Relaxed surfaces of MgLi2PSSeCs3 (P21/m)

Miller indices refer to the conventional cell with roughly a = 13.7 Å, b = 4.5 Å, c = 8.0 Å, beta = 90.2°. A slab's termination, or an adsorbate's site, needn't be the most stable one. Unless it was free, the lattice is the bulk crystal's, which may come from another functional.

A (001) slab (12 Cs, 8 Li, 4 Mg, 4 P, 4 S and 4 Se atoms), relaxed in r2SCAN+rVV10:
36
Lattice="4.493 0 0 0 13.5802 0 0 0 30.2321" pbc="T T F"
Cs 1.123 1.127 8.139
Cs 1.123 5.766 8.179
Cs 1.123 10.058 8.239
P 3.37 3.444 9.667
Se 3.37 12.356 9.688
S 3.37 7.954 9.833
Mg 1.123 3.474 10.934
Li 3.37 1.21 11.001
Li 3.37 5.673 11.009
Li 1.123 7.888 11.112
Li 1.123 12.372 11.096
Mg 3.37 10.107 11.184
S 1.123 5.615 12.321
Se 1.123 1.207 12.406
P 1.123 10.137 12.444
Cs 3.37 3.496 13.923
Cs 3.37 7.79 13.867
Cs 3.37 12.467 13.921
Cs 1.123 1.11 16.311
Cs 1.123 10.081 16.309
Cs 1.123 5.787 16.365
P 3.37 3.44 17.788
Se 3.37 12.37 17.826
S 3.37 7.962 17.911
Mg 1.123 3.469 19.048
Li 3.37 1.205 19.136
Li 3.37 5.689 19.12
Li 1.123 7.903 19.223
Li 1.123 12.367 19.231
Mg 3.37 10.103 19.298
S 1.123 5.623 20.399
Se 1.123 1.221 20.544
P 1.123 10.133 20.565
Cs 3.37 3.518 21.994
Cs 3.37 7.81 22.053
Cs 3.37 12.45 22.093

A (100) slab (6 Cs, 4 Li, 2 Mg, 2 P, 2 S and 2 Se atoms), relaxed in r2SCAN+rVV10:
18
Lattice="4.493 0 0 0 8.1369 0 0 0 27.7029" pbc="T T F"
Cs 3.37 2.802 7.963
Se 3.37 6.533 8.423
Li 1.123 7.665 8.558
P 1.123 1.337 10.388
Mg 3.37 0.028 10.494
Cs 1.123 5.097 10.704
Li 1.123 0.022 12.702
S 3.37 6.911 12.726
Cs 3.37 2.731 12.821
Cs 1.123 5.408 14.882
S 1.123 1.228 14.977
Li 3.37 8.117 15
Cs 3.37 3.041 16.999
Mg 1.123 8.111 17.209
P 3.37 6.801 17.315
Li 3.37 0.474 19.145
Se 1.123 1.606 19.28
Cs 1.123 5.337 19.74

A (001) slab (18 Cs, 12 Li, 6 Mg, 6 P, 6 S and 6 Se atoms), relaxed in r2SCAN+rVV10 with the first 18 atoms held:
54
Lattice="4.493 0 0 0 13.5802 0 0 0 38.369" pbc="T T F"
Cs 1.123 1.127 16.327
Cs 1.123 10.077 16.336
Cs 1.123 5.771 16.367
P 3.37 3.45 17.78
Se 3.37 12.373 17.82
S 3.37 7.942 17.918
Li 3.37 1.208 19.134
Mg 1.123 3.48 19.067
Li 3.37 5.686 19.139
Li 1.123 7.889 19.23
Li 1.123 12.367 19.235
Mg 3.37 10.096 19.302
Se 1.123 1.203 20.549
S 1.123 5.633 20.451
P 1.123 10.126 20.589
Cs 3.37 3.499 22.033
Cs 3.37 7.805 22.002
Cs 3.37 12.449 22.042
Cs 1.123 1.127 8.139
Cs 1.123 5.766 8.179
Cs 1.123 10.058 8.239
P 3.37 3.444 9.667
Se 3.37 12.356 9.688
S 3.37 7.954 9.833
Mg 1.123 3.474 10.934
Li 3.37 1.21 11.001
Li 3.37 5.673 11.009
Li 1.123 7.888 11.112
Li 1.123 12.372 11.096
Mg 3.37 10.107 11.184
S 1.123 5.615 12.321
Se 1.123 1.207 12.406
P 1.123 10.137 12.444
Cs 3.37 3.496 13.923
Cs 3.37 7.79 13.867
Cs 3.37 12.467 13.921
Cs 1.123 1.109 24.448
Cs 1.123 10.08 24.446
Cs 1.123 5.786 24.502
P 3.37 3.439 25.925
S 3.37 7.96 26.048
Se 3.37 12.369 25.962
Mg 1.123 3.468 27.185
Li 3.37 1.203 27.273
Li 3.37 5.688 27.257
Li 1.123 7.902 27.36
Mg 3.37 10.102 27.434
Li 1.123 12.366 27.368
S 1.123 5.622 28.536
Se 1.123 1.22 28.681
P 1.123 10.132 28.702
Cs 3.37 3.517 30.13
Cs 3.37 7.809 30.19
Cs 3.37 12.449 30.23
